Relaxed structures from a DFT study of interstitial Ir in Al2O3 (R-3c)

They can include metastable forms, forms that only their symmetry keeps from distorting, and reference structures, such as a clean host or a free molecule. Many lattices were held, and may come from another functional. Learned potentials proposed many of the starting structures, and made any amorphous part.

A supercell with the defect (76 Al, 1 Ir and 114 O atoms, charge -1), relaxed in r2SCAN:
191
Lattice="4.7596 10.9917 -4.3321 7.1393 -9.6178 -4.3321 -11.8989 -1.374 -4.3321" pbc="T T T"
Al -0.014 -0.016 -11.068
Al -0.017 -2.753 -10.577
Al -2.377 1.383 -10.606
Al 2.379 1.357 -10.593
O -2.896 -2.941 -9.888
O -3.098 -5.427 -9.755
O -0.851 -4.179 -9.756
O 4.029 -1.261 -9.754
O -3.345 0.032 -9.818
O -0.721 1.271 -9.777
O -3.102 2.889 -9.775
O -3.099 5.4 -9.761
O 1.657 -2.861 -9.747
O -0.738 -1.264 -9.741
O 1.467 -0.013 -9.747
O 6.222 -0.002 -9.721
O 4.017 1.257 -9.749
O 1.654 2.835 -9.742
O -0.919 4.103 -9.741
Al -4.74 -5.537 -8.909
Al 0.041 -5.519 -8.912
Al 2.399 -1.385 -8.907
Al 0.001 2.724 -8.9
Al 4.753 2.749 -8.929
Al -4.747 2.857 -8.914
Al -2.374 6.878 -8.898
Al 7.131 -1.397 -8.806
Al -2.457 -1.332 -8.808
Al -4.875 0.21 -8.668
Al -2.321 -4.158 -8.486
Al -4.761 -8.278 -8.423
Al 2.411 -4.123 -8.432
O -4.264 -2.128 -8.414
Al 0.042 -0.016 -8.446
Al 4.759 -0.001 -8.427
Al 9.522 -0.007 -8.411
Al -2.365 4.129 -8.422
Al 2.366 4.094 -8.42
Al -4.76 8.243 -8.418
O -3.837 -9.644 -7.585
O -6.416 -8.354 -7.592
O -1.661 -8.363 -7.583
O -4.032 -6.835 -7.565
O 0.738 -6.762 -7.58
O -6.214 -5.504 -7.589
O -1.434 -5.519 -7.581
O 3.312 -5.491 -7.578
O -3.955 -4.424 -7.566
O 0.772 -4.261 -7.581
O 5.497 -4.234 -7.567
O -6.562 -2.675 -7.551
O -1.584 -2.705 -7.567
O 7.879 -2.672 -7.606
O 3.134 -2.64 -7.585
O 0.958 -1.396 -7.584
O 5.665 -1.361 -7.593
O 10.476 -1.386 -7.62
O -6.499 -0.062 -7.632
O -1.511 -0.069 -7.592
O 3.112 -0.106 -7.579
O 0.748 1.487 -7.592
O 5.466 1.538 -7.646
O 10.246 1.49 -7.589
O -4.02 1.646 -7.644
O -1.452 2.746 -7.585
O -6.228 2.78 -7.578
O 3.289 2.752 -7.584
O 8.055 2.77 -7.617
O 0.723 4.002 -7.576
O 5.467 4.044 -7.605
O -4.024 4.081 -7.603
O -6.401 5.613 -7.587
O -1.639 5.602 -7.588
O 3.11 5.581 -7.57
O -3.835 6.878 -7.58
O -6.404 8.134 -7.577
O -4.021 9.726 -7.584
O 7.882 -0.118 -7.549
O 0.92 6.848 -7.539
O -1.641 8.095 -7.548
Al -4.879 -3.03 -6.951
Ir -4.119 -0.874 -6.874
Al 7.116 1.389 -6.866
Al 0.099 -2.796 -6.751
Al 9.518 -2.765 -6.809
Al 4.807 -2.715 -6.753
Al -2.363 1.332 -6.782
Al -7.143 -6.866 -6.745
Al -2.371 -6.889 -6.74
Al 2.385 -6.86 -6.732
Al -7.152 1.397 -6.733
Al 2.373 1.376 -6.738
Al -4.76 5.521 -6.741
Al 0 5.49 -6.722
Al 4.755 5.508 -6.733
Al -2.369 9.607 -6.737
Al 0 -5.513 -6.263
Al 4.763 -5.485 -6.264
Al 2.397 -1.369 -6.266
Al -9.525 2.734 -6.261
Al -0.012 2.741 -6.26
Al -4.742 2.763 -6.268
Al 4.726 2.779 -6.292
Al -2.361 6.873 -6.251
Al 7.142 6.893 -6.263
Al 2.379 -9.619 -6.208
Al -4.727 -5.58 -6.239
Al -2.192 -1.664 -6.158
Al -7.151 -1.373 -6.221
Al 2.361 6.879 -6.22
Al 7.223 -1.24 -5.933
O 6.22 0.3 -5.585
O -5.476 -4.034 -5.455
O 6.384 2.789 -5.493
O 4.03 -9.724 -5.396
O 1.655 -8.112 -5.403
O 6.404 -8.136 -5.419
O -0.921 -6.884 -5.427
O 3.843 -6.852 -5.418
O -3.095 -5.656 -5.39
O 1.655 -5.603 -5.421
O 6.41 -5.617 -5.416
O -0.699 -4.031 -5.397
O 4.04 -4.005 -5.412
O -8.089 -2.755 -5.405
O 1.491 -2.761 -5.423
O 6.241 -2.726 -5.38
O -10.257 -1.483 -5.411
O -0.636 -1.514 -5.374
O 4.025 -1.481 -5.419
O -7.89 0.127 -5.412
O 1.646 0.11 -5.418
O -10.449 1.358 -5.419
O -5.697 1.4 -5.4
O -0.929 1.37 -5.407
O 3.795 1.409 -5.43
O -7.874 2.633 -5.414
O 1.63 2.64 -5.411
O -3.102 2.662 -5.418
O -5.458 4.233 -5.417
O -0.73 4.228 -5.413
O 4.023 4.244 -5.42
O -3.288 5.506 -5.412
O 1.462 5.479 -5.413
O 6.21 5.54 -5.424
O -0.73 6.745 -5.396
O 4.026 6.756 -5.409
O 1.645 8.362 -5.387
O 6.401 8.36 -5.417
O 3.839 9.628 -5.411
O -3.167 0.187 -5.334
O -3.207 -2.848 -5.245
O -5.692 -1.455 -5.136
Al 4.754 -8.234 -4.581
Al 2.382 -4.13 -4.576
Al -9.525 -0.007 -4.572
Al 0.007 0.016 -4.559
Al 4.699 0.032 -4.575
Al -2.373 4.127 -4.577
Al 2.376 4.12 -4.575
Al 4.761 8.248 -4.569
Al -2.344 -4.201 -4.501
Al -4.829 0.033 -4.461
Al 2.365 -6.853 -4.099
Al 0.018 -2.756 -4.062
Al 4.714 -2.77 -4.112
Al -4.733 -2.745 -4.106
Al -7.161 1.381 -4.085
Al -2.397 1.395 -4.09
Al 2.362 1.392 -4.092
Al 0.004 5.494 -4.085
Al 4.752 5.51 -4.09
O 3.107 -5.377 -3.256
O 3.083 -2.864 -3.253
O -1.467 -0.003 -3.254
O 3.11 5.372 -3.263
O 0.925 -4.124 -3.248
O -1.614 -2.876 -3.191
O -4.035 -1.251 -3.208
O 0.734 -1.259 -3.237
O 3.26 0.019 -3.249
O -6.241 0.059 -3.166
O -4.034 1.281 -3.208
O 0.717 1.264 -3.248
O -1.65 2.863 -3.247
O 3.093 2.871 -3.248
O 0.915 4.111 -3.249
Al -2.383 -1.38 -2.391
Al 2.377 -1.364 -2.4
Al -0.005 2.748 -2.406
Al -0.005 -0.004 -1.921

A supercell with the defect (152 Al, 1 Ir and 228 O atoms, charge -1), relaxed in r2SCAN:
381
Lattice="4.7596 8.2438 12.9963 -4.7596 8.2438 -12.9963 -11.8989 6.8698 8.6642" pbc="T T T"
Al -4.758 8.25 -11.075
Al -7.141 9.625 -10.59
O -5.488 9.499 -9.75
Al -9.535 10.986 -8.906
Al -4.739 10.952 -8.913
Al -4.762 8.217 -8.425
O -3.832 6.866 -7.582
O -6.419 8.131 -7.584
O -4.029 9.652 -7.565
O -6.218 10.978 -7.588
Al -7.148 9.616 -6.741
Al -2.374 6.859 -6.256
Al -9.526 10.991 -6.256
Al -4.728 10.903 -6.241
O -5.478 12.449 -5.456
O -3.301 5.503 -5.408
O -5.493 6.76 -5.417
O -3.101 8.329 -5.403
O -7.874 8.354 -5.416
O -5.685 9.592 -5.408
O -3.091 10.826 -5.39
O -7.868 10.878 -5.418
O -10.263 12.47 -5.416
O -12.821 13.739 -5.416
Al -2.378 4.129 -4.572
Al -4.757 8.226 -4.564
Al -11.902 12.363 -4.573
Al -7.135 12.365 -4.569
Al -2.342 12.286 -4.51
Al -4.757 5.49 -4.089
Al -7.142 9.611 -4.09
Al -2.379 9.582 -4.086
Al -14.277 13.74 -4.092
Al -9.519 13.734 -4.09
Al -4.735 13.743 -4.113
O -8.791 9.504 -3.251
O -6.409 11.089 -3.255
O -13.355 12.366 -3.255
O -13.543 15.215 -3.25
O -1.651 2.864 -3.243
O -1.65 5.385 -3.25
O -4.035 6.975 -3.249
O -6.222 8.238 -3.248
O -1.453 8.229 -3.245
O -4.033 9.493 -3.246
O -11.171 11.1 -3.249
O -1.642 11.074 -3.237
O -3.84 12.343 -3.21
O -8.604 12.357 -3.247
O -11.168 13.624 -3.248
O -6.406 13.584 -3.214
O -1.609 13.611 -3.193
Al -7.141 6.869 -2.406
Al -2.38 6.862 -2.4
Al -9.519 10.989 -2.407
Al -4.764 10.984 -2.401
Al -11.892 15.109 -2.408
Al -7.128 15.105 -2.41
Al -2.373 4.125 -1.918
Al -4.765 8.24 -1.926
Al -11.894 12.364 -1.925
Al -7.138 12.363 -1.922
Al -2.386 12.371 -1.902
Al -14.268 16.468 -1.932
O -0.729 1.482 -1.081
O -0.729 4.005 -1.084
O -3.117 5.611 -1.093
O -5.685 6.87 -1.082
O -0.918 6.865 -1.074
O -7.87 8.133 -1.084
O -3.118 8.133 -1.098
O -10.244 9.731 -1.088
O -5.494 9.726 -1.085
O -0.727 9.734 -1.099
O -12.813 10.998 -1.084
O -8.06 10.99 -1.083
O -3.308 10.991 -1.079
O -5.495 12.246 -1.065
O -10.245 12.253 -1.082
O -0.725 12.255 -1.078
O -12.623 13.843 -1.082
O -7.869 13.848 -1.078
O -3.11 13.856 -1.067
O -15.199 15.101 -1.091
O -10.433 15.105 -1.086
O -5.683 15.113 -1.067
O -0.92 15.124 -1.076
O -12.615 16.354 -1.087
O -7.87 16.371 -1.067
Al -2.387 9.623 -0.268
Al -4.757 5.498 -0.241
Al -7.141 9.618 -0.241
Al -14.275 13.739 -0.242
Al -9.514 13.736 -0.241
Al -4.764 13.738 -0.235
Al 0.005 2.746 0.241
Al -7.136 6.871 0.24
Al -2.381 6.868 0.236
Al -9.52 10.992 0.24
Al -4.768 10.999 0.242
Al -0.013 11.013 0.23
Al -11.893 15.098 0.238
Al -7.142 15.114 0.242
Al -2.383 15.124 0.245
O -1.677 8.409 1.012
O -1.646 2.639 1.093
O -4.027 4.238 1.085
O -6.218 5.495 1.081
O -1.477 5.505 1.062
O -4.038 6.767 1.076
O -6.416 8.358 1.08
O -8.595 9.622 1.083
O -3.86 9.629 1.077
O -11.164 10.886 1.083
O -6.416 10.883 1.085
O -1.675 10.915 1.055
O -13.541 12.479 1.084
O -8.789 12.476 1.083
O -4.039 12.487 1.085
O -10.972 13.734 1.083
O -6.222 13.742 1.089
O -1.46 13.755 1.08
O -13.541 14.99 1.081
O -8.787 14.997 1.087
O -4.033 15.007 1.088
O -11.153 16.577 1.081
O -6.407 16.596 1.089
O -1.651 16.604 1.089
O -13.328 17.833 1.082
O -8.586 17.857 1.087
Al -0.024 8.258 1.79
Al -2.343 4.158 1.91
Al -9.515 8.248 1.923
Al -4.772 8.248 1.924
Al -11.893 12.362 1.929
Al -7.142 12.367 1.927
Al -2.385 12.388 1.92
Al -14.263 16.467 1.923
Al -9.509 16.481 1.927
Al -4.758 16.489 1.928
Al -4.763 5.496 2.399
Al -11.901 9.614 2.403
Al -7.147 9.625 2.406
Al -2.42 9.653 2.371
Al -9.518 13.736 2.407
Al -4.768 13.744 2.408
Al 0.005 13.76 2.396
Al -11.891 17.837 2.408
Al -7.137 17.859 2.406
Al 0.081 5.627 2.725
O -0.921 7.169 3.073
O -5.684 4.121 3.248
O -3.125 5.386 3.242
O -5.501 6.983 3.242
O -8.063 8.246 3.247
O -3.35 8.28 3.233
O -10.249 9.507 3.25
O -0.76 9.663 3.17
O -12.624 11.104 3.25
O -7.875 11.108 3.249
O -3.127 11.127 3.242
O -5.69 12.371 3.249
O -0.937 12.416 3.24
O -12.622 13.624 3.25
O -0.732 15.229 3.25
O -8.056 16.484 3.249
O -3.112 2.861 3.252
O -0.904 4.141 3.281
O -7.863 5.384 3.25
O -5.513 9.52 3.253
O -10.438 12.365 3.25
O -7.87 13.63 3.251
O -3.121 13.643 3.25
O -10.241 15.218 3.251
O -5.491 15.227 3.252
O -12.809 16.466 3.251
O -3.304 16.492 3.251
O -10.239 17.737 3.251
O -5.49 17.747 3.25
O -12.593 19.323 3.269
O -7.861 19.342 3.251
Al -7.141 6.871 4.09
Al -2.445 6.899 4.086
Al -9.522 10.992 4.094
Al -4.772 11.002 4.092
Al 0.008 11.103 4.082
Al -11.888 15.102 4.095
Al -7.141 15.113 4.093
Al -2.386 15.12 4.092
Al -9.503 19.22 4.093
Al -0.121 8.455 4.324
Al -2.433 4.094 4.552
O 0.497 6.115 4.579
Al -9.516 8.248 4.572
Al -4.782 8.266 4.574
Al -11.899 12.363 4.577
Al -7.148 12.37 4.574
Al -2.401 12.382 4.574
Al -9.517 16.481 4.573
Al -4.763 16.486 4.574
Al -11.873 20.598 4.601
O 0.803 3.818 5.427
O -4.064 3.995 5.412
O -6.419 5.607 5.416
O -1.809 5.566 5.443
O -8.599 6.87 5.413
O -3.887 6.886 5.416
O -11.168 8.134 5.416
O -6.424 8.138 5.412
O -1.749 8.184 5.363
O -8.793 9.732 5.409
O -4.054 9.755 5.415
O 0.736 9.893 5.354
O -10.978 10.992 5.414
O -6.231 11.001 5.417
O -1.477 11.029 5.419
O -8.795 12.256 5.415
O -4.045 12.269 5.414
O 0.729 12.326 5.397
O -11.167 13.847 5.413
O -6.413 13.854 5.413
O -1.662 13.863 5.417
O -8.598 15.112 5.415
O -3.845 15.117 5.417
O -11.165 16.369 5.412
O -6.412 16.376 5.414
O -8.785 17.967 5.411
O -4.038 17.969 5.415
O -10.962 19.225 5.42
O -6.229 19.228 5.412
O -8.786 20.496 5.419
Al -0.124 5.213 6.038
Ir 0.635 7.37 6.119
Al -4.77 5.495 6.258
Al -11.9 9.623 6.264
Al -7.15 9.622 6.256
Al -2.402 9.645 6.263
Al -9.522 13.736 6.265
Al -4.766 13.746 6.26
Al -0.006 13.76 6.261
Al -11.888 17.85 6.26
Al -7.141 17.858 6.258
Al -7.141 6.871 6.738
Al -9.527 10.998 6.746
Al -4.774 11 6.739
Al 0.007 11.01 6.732
Al -11.901 15.099 6.742
Al -7.142 15.113 6.737
Al -2.386 15.115 6.738
Al -9.515 19.237 6.739
Al -2.399 6.872 6.775
O -3.335 5.481 7.592
O -10.244 6.756 7.582
O -5.5 6.757 7.587
O -7.868 8.351 7.575
O -3.136 8.38 7.584
O -10.435 9.605 7.564
O -5.687 9.618 7.578
O -0.946 9.651 7.601
O -7.868 10.876 7.572
O -3.128 10.9 7.587
O 1.652 10.91 7.58
O -10.251 12.479 7.588
O -5.492 12.484 7.58
O -0.729 12.489 7.582
O -8.057 13.742 7.572
O -3.305 13.745 7.583
O -10.25 15.002 7.578
O -5.491 15.005 7.579
O -7.867 16.6 7.575
O -10.437 17.867 7.57
O -5.682 17.86 7.581
O -7.868 19.122 7.58
O -10.246 20.72 7.583
O 1.593 8.432 7.662
O 1.555 5.402 7.751
O -0.941 6.79 7.865
Al -9.516 8.241 8.416
Al -4.769 8.244 8.424
Al -7.138 12.365 8.423
Al -2.38 12.376 8.423
Al -9.521 16.49 8.409
Al -4.764 16.486 8.424
Al -11.9 20.617 8.419
Al -0.075 8.28 8.534
Al -11.905 12.344 8.512
Al -7.129 9.616 8.899
Al -2.404 9.641 8.916
Al 2.361 9.643 8.908
Al -9.514 13.728 8.907
Al -4.763 13.741 8.909
Al -7.138 17.859 8.906
O -4.023 6.979 9.748
O -10.972 8.23 9.736
O -6.214 8.239 9.746
O 3.298 8.244 9.742
O -8.776 9.484 9.727
O -11.156 11.066 9.711
O -6.397 11.098 9.735
O -8.56 12.35 9.701
O -6.405 13.632 9.749
O -1.651 13.634 9.746
O -8.792 15.229 9.729
O -4.029 15.225 9.746
O -10.983 16.509 9.703
O -6.216 16.483 9.742
O -8.792 17.757 9.734
O -11.173 19.358 9.742
O -11.171 21.877 9.743
O 0.722 6.995 9.791
O -1.484 8.312 9.834
O -4.041 9.511 9.751
O 0.72 9.53 9.793
O -1.656 11.119 9.756
O -3.839 12.371 9.751
O 0.921 12.37 9.755
O -11.157 13.62 9.766
Al -9.517 10.969 10.513
Al 2.382 6.869 10.594
Al -4.767 10.994 10.588
Al -0.005 11.009 10.608
Al -7.152 15.106 10.589
Al -9.518 19.242 10.584
Al -4.746 8.237 11.071
Al 0.002 8.256 11.12
Al -7.157 12.362 11.082
Al -2.38 12.367 11.07
Al -9.517 16.499 11.052
Al -4.761 16.487 11.068
O -10.036 12.171 11.765
O -10.486 15.146 11.836
O 1.656 8.14 11.935
O -10.232 9.682 11.901
O -5.463 9.714 11.915
O -0.722 9.743 11.947
O -7.988 10.931 11.901
O -3.293 10.99 11.914
O 1.461 11.002 11.928
O -5.483 12.247 11.912
O -0.731 12.26 11.917
O -7.876 13.856 11.916
O -3.105 13.852 11.912
O -5.668 15.11 11.913
O -7.858 16.393 11.881
O -10.24 18.004 11.887
O -10.241 20.512 11.901
Al -7.104 9.585 12.751
Al -2.374 9.615 12.761
Al 2.385 9.628 12.764
Al -4.747 13.729 12.753
Al -9.599 13.781 12.848
Al -7.137 17.859 12.751
Al -9.459 10.957 13.172
Al -4.736 10.983 13.227
Al -7.099 15.108 13.215
Al -9.505 19.245 13.236
Al 0.006 10.998 13.251
O 0.924 9.622 14.09
O -6.367 10.845 14.083
O -1.646 10.881 14.088
O -8.723 12.412 14.092
O -4.011 12.471 14.072
O -6.18 13.722 14.077
O -4.019 15.003 14.082
O -8.652 15.051 14.071
O -6.383 16.612 14.066
O -8.585 17.87 14.074
Al -7.04 12.316 14.91
Al -2.373 12.362 14.922
Al -9.503 16.456 14.879
Al -4.742 13.746 15.403
Al -9.33 13.463 15.5
O -5.641 12.348 16.242
O -5.482 15.227 16.247
O -7.769 13.601 16.287
O -8.064 16.491 16.256
Al -7.127 15.135 17.102
Al -2.38 12.366 17.57
O -6.397 13.853 18.425
Al -4.753 13.741 19.258
Al -7.137 15.114 19.74

A supercell with the defect (151 Al, 1 Ir and 228 O atoms), relaxed in r2SCAN:
380
Lattice="4.7596 8.2438 12.9963 -4.7596 8.2438 -12.9963 -11.8989 6.8698 8.6642" pbc="T T T"
Al -4.761 8.243 -11.072
Al -7.14 9.617 -10.59
O -5.49 9.505 -9.748
Al -9.521 10.99 -8.905
Al -4.76 8.242 -8.423
O -3.838 6.87 -7.583
O -6.411 8.132 -7.582
O -4.032 9.727 -7.582
O -6.22 10.989 -7.585
Al -7.141 9.617 -6.739
Al -2.379 6.869 -6.258
Al -9.521 10.991 -6.257
Al -4.76 10.985 -6.253
O -3.303 5.502 -5.415
O -5.49 6.759 -5.415
O -3.109 8.349 -5.414
O -7.869 8.354 -5.415
O -5.683 9.613 -5.415
O -7.874 10.876 -5.414
O -3.108 10.863 -5.411
O -10.249 12.477 -5.415
O -5.518 12.456 -5.416
O -12.819 13.74 -5.414
Al -2.379 4.134 -4.571
Al -4.761 8.242 -4.573
Al -2.369 12.339 -4.558
Al -11.899 12.365 -4.572
Al -7.151 12.36 -4.572
Al -4.76 5.497 -4.091
Al -7.14 9.616 -4.091
Al -2.382 9.609 -4.091
Al -14.279 13.74 -4.089
Al -9.521 13.741 -4.091
Al -4.765 13.725 -4.073
O -1.651 13.625 -3.253
O -1.65 2.863 -3.245
O -1.65 5.387 -3.249
O -4.031 6.981 -3.248
O -6.218 8.243 -3.249
O -1.458 8.242 -3.248
O -8.791 9.506 -3.249
O -4.031 9.502 -3.247
O -11.17 11.103 -3.25
O -6.414 11.1 -3.245
O -1.649 11.096 -3.248
O -13.356 12.366 -3.249
O -8.6 12.365 -3.249
O -3.843 12.35 -3.225
O -11.17 13.629 -3.248
O -6.414 13.627 -3.245
O -13.549 15.224 -3.248
Al -7.139 6.87 -2.408
Al -2.38 6.87 -2.406
Al -9.52 10.991 -2.407
Al -4.764 10.984 -2.401
Al -11.899 15.114 -2.406
Al -7.141 15.113 -2.404
Al -2.381 4.123 -1.923
Al -4.759 8.242 -1.925
Al -11.898 12.367 -1.925
Al -7.14 12.365 -1.923
Al -2.386 12.365 -1.919
Al -14.278 16.483 -1.927
O -0.728 1.484 -1.083
O -0.729 4.011 -1.084
O -3.109 5.608 -1.082
O -5.681 6.87 -1.082
O -0.921 6.869 -1.084
O -7.868 8.133 -1.083
O -3.109 8.132 -1.083
O -10.247 9.73 -1.084
O -5.489 9.727 -1.082
O -0.729 9.728 -1.083
O -12.82 10.994 -1.085
O -8.062 10.991 -1.082
O -3.301 10.988 -1.076
O -10.248 12.254 -1.083
O -5.492 12.253 -1.077
O -0.73 12.254 -1.083
O -12.628 13.85 -1.082
O -7.869 13.851 -1.082
O -3.11 13.853 -1.083
O -15.201 15.113 -1.083
O -10.441 15.113 -1.083
O -5.681 15.115 -1.083
O -0.922 15.112 -1.084
O -12.628 16.375 -1.084
O -7.869 16.376 -1.082
Al -4.76 5.496 -0.24
Al -7.139 9.618 -0.24
Al -2.38 9.617 -0.241
Al -14.279 13.741 -0.241
Al -9.519 13.74 -0.241
Al -4.761 13.74 -0.241
Al -0.002 2.746 0.24
Al -7.138 6.871 0.241
Al -2.381 6.869 0.24
Al -9.518 10.992 0.241
Al -4.758 10.992 0.243
Al -0.002 10.993 0.241
Al -11.899 15.112 0.241
Al -7.139 15.114 0.242
Al -2.38 15.113 0.237
O -1.651 2.637 1.083
O -4.032 4.234 1.083
O -6.218 5.496 1.083
O -1.46 5.494 1.08
O -4.031 6.759 1.083
O -6.409 8.355 1.083
O -1.652 8.357 1.079
O -8.595 9.619 1.083
O -3.839 9.618 1.084
O -11.168 10.883 1.082
O -6.409 10.881 1.084
O -1.651 10.881 1.084
O -13.549 12.479 1.083
O -8.79 12.477 1.083
O -4.031 12.478 1.084
O -10.977 13.74 1.083
O -6.218 13.74 1.083
O -1.459 13.74 1.082
O -13.551 15.001 1.083
O -8.79 15.002 1.083
O -4.031 15.003 1.082
O -11.169 16.596 1.083
O -6.41 16.598 1.084
O -1.651 16.599 1.082
O -13.356 17.849 1.079
O -8.595 17.861 1.083
Al -2.382 4.121 1.924
Al -9.514 8.246 1.927
Al -4.76 8.243 1.926
Al -0.001 8.244 1.911
Al -11.898 12.367 1.925
Al -7.139 12.366 1.925
Al -2.38 12.367 1.925
Al -14.279 16.482 1.927
Al -9.518 16.487 1.925
Al -4.759 16.487 1.925
Al -4.76 5.496 2.407
Al -0.007 5.495 2.401
Al -11.896 9.62 2.406
Al -7.137 9.62 2.407
Al -2.384 9.62 2.405
Al -9.518 13.739 2.407
Al -4.759 13.74 2.407
Al 0 13.741 2.406
Al -11.898 17.857 2.406
Al -7.137 17.861 2.407
O -3.11 2.859 3.249
O -5.68 4.122 3.25
O -0.923 4.122 3.248
O -7.863 5.385 3.249
O -3.111 5.383 3.248
O -5.488 6.981 3.249
O -0.741 6.987 3.234
O -8.055 8.247 3.25
O -3.303 8.245 3.248
O -10.246 9.509 3.25
O -5.488 9.507 3.249
O -0.731 9.514 3.246
O -7.867 11.104 3.249
O -3.109 11.104 3.249
O -10.44 12.366 3.249
O -5.681 12.366 3.249
O -0.922 12.368 3.248
O -12.627 13.628 3.249
O -7.868 13.629 3.249
O -3.109 13.629 3.25
O -10.247 15.223 3.25
O -5.489 15.225 3.25
O -0.729 15.225 3.249
O -8.06 16.487 3.249
O -3.301 16.487 3.249
O -5.488 17.749 3.249
O -12.625 19.347 3.245
O -7.861 19.345 3.25
O -12.625 11.105 3.251
O -12.819 16.485 3.25
O -10.247 17.746 3.251
Al -0.009 2.745 4.092
Al -7.137 6.87 4.092
Al -2.385 6.868 4.09
Al -9.518 10.993 4.09
Al -4.76 10.992 4.091
Al 0.002 11.002 4.092
Al -11.898 15.112 4.091
Al -7.139 15.114 4.09
Al -2.38 15.114 4.091
Al -9.508 19.228 4.092
Al -0.028 8.27 4.55
Al -2.385 4.119 4.572
Al -9.51 8.246 4.573
Al -4.759 8.245 4.573
Al -11.898 12.366 4.573
Al -7.139 12.366 4.572
Al -2.382 12.367 4.573
Al -9.52 16.486 4.573
Al -4.759 16.487 4.573
Al -11.884 20.612 4.591
O 0.832 6.839 5.331
O -4.033 4.009 5.416
O 0.729 4.006 5.412
O -6.409 5.607 5.416
O -1.665 5.603 5.415
O -8.593 6.871 5.417
O -3.841 6.87 5.415
O -11.165 8.138 5.416
O -6.409 8.134 5.415
O -1.662 8.138 5.41
O -8.788 9.73 5.415
O -4.033 9.731 5.416
O 0.725 9.732 5.412
O -10.976 10.992 5.415
O -6.219 10.992 5.415
O -1.46 10.994 5.415
O -8.789 12.255 5.414
O -4.032 12.255 5.415
O 0.728 12.258 5.411
O -11.17 13.85 5.414
O -6.41 13.851 5.415
O -1.652 13.852 5.415
O -8.597 15.113 5.414
O -3.838 15.113 5.415
O -11.17 16.375 5.415
O -6.41 16.376 5.414
O -8.789 17.971 5.414
O -4.032 17.972 5.415
O -10.974 19.233 5.419
O -6.218 19.235 5.415
O -8.785 20.496 5.419
Al -4.76 5.495 6.258
Al -0.027 5.472 6.271
Al -11.898 9.62 6.259
Al -7.138 9.618 6.257
Al -2.384 9.621 6.259
Al -9.519 13.739 6.254
Al -4.76 13.74 6.256
Al 0 13.741 6.257
Al -11.898 17.86 6.259
Al -7.138 17.861 6.257
Al -7.138 6.871 6.739
Al -2.384 6.871 6.739
Ir 2.38 6.87 6.662
Al -9.518 10.991 6.738
Al -4.762 10.993 6.739
Al -0.005 10.995 6.744
Al -11.899 15.113 6.738
Al -7.139 15.114 6.738
Al -2.38 15.113 6.739
Al -9.517 19.236 6.74
O 1.383 5.38 7.627
O -3.306 5.497 7.583
O -10.245 6.761 7.588
O -5.49 6.759 7.582
O -0.731 6.756 7.578
O -7.867 8.355 7.581
O -3.112 8.355 7.582
O 1.587 8.478 7.627
O -10.44 9.618 7.581
O -5.681 9.618 7.581
O -0.937 9.626 7.586
O -7.868 10.88 7.581
O -3.115 10.884 7.583
O 1.648 10.916 7.581
O -10.247 12.477 7.579
O -5.489 12.477 7.58
O -0.731 12.48 7.582
O -8.061 13.74 7.579
O -3.302 13.74 7.581
O -10.248 15.002 7.579
O -5.489 15.002 7.58
O -7.868 16.598 7.58
O -10.44 17.862 7.58
O -5.681 17.861 7.581
O -7.867 19.123 7.582
O -10.245 20.719 7.587
Al -9.518 8.245 8.423
Al -4.761 8.243 8.423
Al -0.029 8.247 8.439
Al -11.898 12.365 8.419
Al -7.139 12.366 8.42
Al -2.38 12.368 8.424
Al -9.52 16.488 8.419
Al -4.759 16.487 8.421
Al -11.898 20.609 8.423
Al -7.138 9.617 8.904
Al -2.387 9.624 8.906
Al 2.37 9.629 8.923
Al -9.519 13.74 8.898
Al -4.758 13.74 8.904
Al -7.138 17.862 8.904
O -4.032 6.981 9.748
O 0.726 6.983 9.743
O -10.978 8.244 9.748
O -6.218 8.244 9.747
O -1.465 8.246 9.748
O 3.305 8.246 9.744
O -8.791 9.504 9.743
O -4.033 9.507 9.747
O -11.172 11.101 9.741
O -6.409 11.103 9.745
O -1.654 11.106 9.749
O -8.596 12.365 9.741
O -3.839 12.367 9.748
O -11.171 13.628 9.741
O -6.408 13.628 9.742
O -1.651 13.629 9.747
O -8.791 15.226 9.741
O -4.03 15.225 9.746
O -10.978 16.49 9.742
O -6.215 16.487 9.743
O -8.79 17.752 9.745
O -11.17 19.347 9.747
O -11.171 21.872 9.748
O 0.718 9.519 9.771
O 0.921 12.371 9.752
Al 2.38 6.87 10.578
Al -9.519 10.99 10.575
Al -4.759 10.991 10.589
Al -0.004 10.999 10.596
Al -7.138 15.114 10.575
Al -9.519 19.237 10.588
Al -4.76 8.243 11.071
Al 0.002 8.249 11.077
Al -7.136 12.36 11.065
Al -2.38 12.366 11.071
Al -9.516 16.494 11.065
Al -4.756 16.49 11.069
O 1.653 8.133 11.913
O -10.253 9.723 11.909
O -5.487 9.728 11.912
O -0.733 9.73 11.92
O -8.06 10.978 11.898
O -3.302 10.991 11.913
O 1.458 10.995 11.919
O -10.248 12.247 11.892
O -5.489 12.253 11.913
O -0.73 12.255 11.915
O -7.862 13.854 11.893
O -3.107 13.851 11.913
O -10.447 15.117 11.892
O -5.673 15.112 11.91
O -7.858 16.384 11.898
O -10.246 17.974 11.912
O -10.248 20.499 11.913
Al -9.52 13.74 12.693
Al -7.135 9.614 12.754
Al -2.38 9.618 12.757
Al 2.38 9.618 12.756
Al -4.752 13.734 12.756
Al -7.139 17.867 12.754
Al -9.527 10.955 13.214
Al -4.756 10.989 13.236
Al 0 10.991 13.239
Al -7.103 15.124 13.214
Al -9.518 19.241 13.236
O -8.719 12.415 13.995
O -8.772 15.095 13.995
O 0.922 9.618 14.08
O -6.4 10.87 14.079
O -1.65 10.881 14.08
O -4.027 12.477 14.075
O -6.214 13.742 14.076
O -4.028 15.003 14.079
O -6.4 16.605 14.075
O -8.594 17.876 14.079
Al -7.106 12.355 14.935
Al -2.378 12.365 14.922
Al -9.526 16.522 14.935
Al -4.753 13.743 15.408
O -5.648 12.349 16.244
O -5.473 15.234 16.25
O -8.062 16.49 16.242
O -7.73 13.622 16.291
Al -7.122 15.136 17.102
Al -2.378 12.366 17.57
O -6.394 13.854 18.435
Al -4.751 13.74 19.26
Al -7.135 15.109 19.741
